Relaxed surfaces of ZrW2O8 (P-1)

Miller indices refer to the conventional cell with roughly a = 3.8 Å, b = 3.8 Å, c = 19.3 Å, alpha = 90.9°, beta = 89.5°, gamma = 90.0°. A slab's termination, or an adsorbate's site, needn't be the most stable one. Unless it was free, the lattice is the bulk crystal's, which may come from another functional.

A (001) slab (16 O, 4 W and 2 Zr atoms), relaxed in r2SCAN+rVV10 with the first 11 atoms held:
22
Lattice="3.7941 0 0 -0.0029 3.8141 0 0 0 33.659" pbc="T T F"
Zr 3.682 2.67 12.049
O 0.086 0.767 12.725
O 3.022 2.672 14.126
Zr 3.22 0.768 14.802
O 1.303 0.729 15.457
O 3.203 0.715 17.15
O 1.303 2.58 17.436
W 1.308 0.56 17.665
O 1.311 0.676 19.351
O 3.207 2.581 19.938
W 3.143 2.578 21.621
O 1.799 2.754 7.492
W 1.799 2.862 9.174
O 1.805 0.85 9.403
O 3.699 2.717 9.69
O 1.805 2.705 11.393
O 1.338 2.58 21.896
O 3.276 0.673 22.092
O 3.276 2.58 24.014
O 1.421 0.674 24.219
W 3.402 0.672 24.489
O 3.345 0.671 26.168

A (001) slab (32 O, 8 W and 4 Zr atoms), relaxed in r2SCAN+rVV10 with the first 25 atoms held:
44
Lattice="3.7941 0 0 -0.0029 3.8141 0 0 0 52.9054" pbc="T T F"
O 3.203 0.715 17.15
O 1.303 2.58 17.436
W 1.308 0.56 17.665
O 1.311 0.676 19.351
O 3.207 2.581 19.938
W 3.143 2.578 21.621
O 1.339 2.579 21.891
O 3.279 0.672 22.094
O 3.281 2.579 24.003
O 1.427 0.672 24.206
W 3.417 0.672 24.477
O 3.352 0.669 26.159
O 1.454 2.575 26.746
W 1.457 2.69 28.433
O 1.463 0.67 28.661
O 3.357 2.536 28.947
O 1.462 2.521 30.64
Zr 3.34 2.483 31.296
O 3.538 0.579 31.972
O 2.68 2.484 33.372
Zr 2.878 0.58 34.048
O 0.961 0.541 34.704
O 2.861 0.527 36.397
O 0.961 2.393 36.682
W 0.966 0.373 36.911
O 1.796 2.757 7.489
W 1.797 2.864 9.172
O 1.803 0.852 9.401
O 3.697 2.719 9.689
O 1.802 2.706 11.392
Zr 3.679 2.67 12.048
O 0.083 0.766 12.724
O 3.023 2.672 14.125
Zr 3.22 0.768 14.801
O 1.303 0.729 15.457
O 0.969 0.488 38.597
O 2.865 2.393 39.187
W 2.804 2.391 40.869
O 0.998 2.393 41.144
O 2.938 0.485 41.341
O 2.938 2.392 43.262
O 1.084 0.486 43.468
W 3.065 0.484 43.738
O 3.008 0.484 45.416
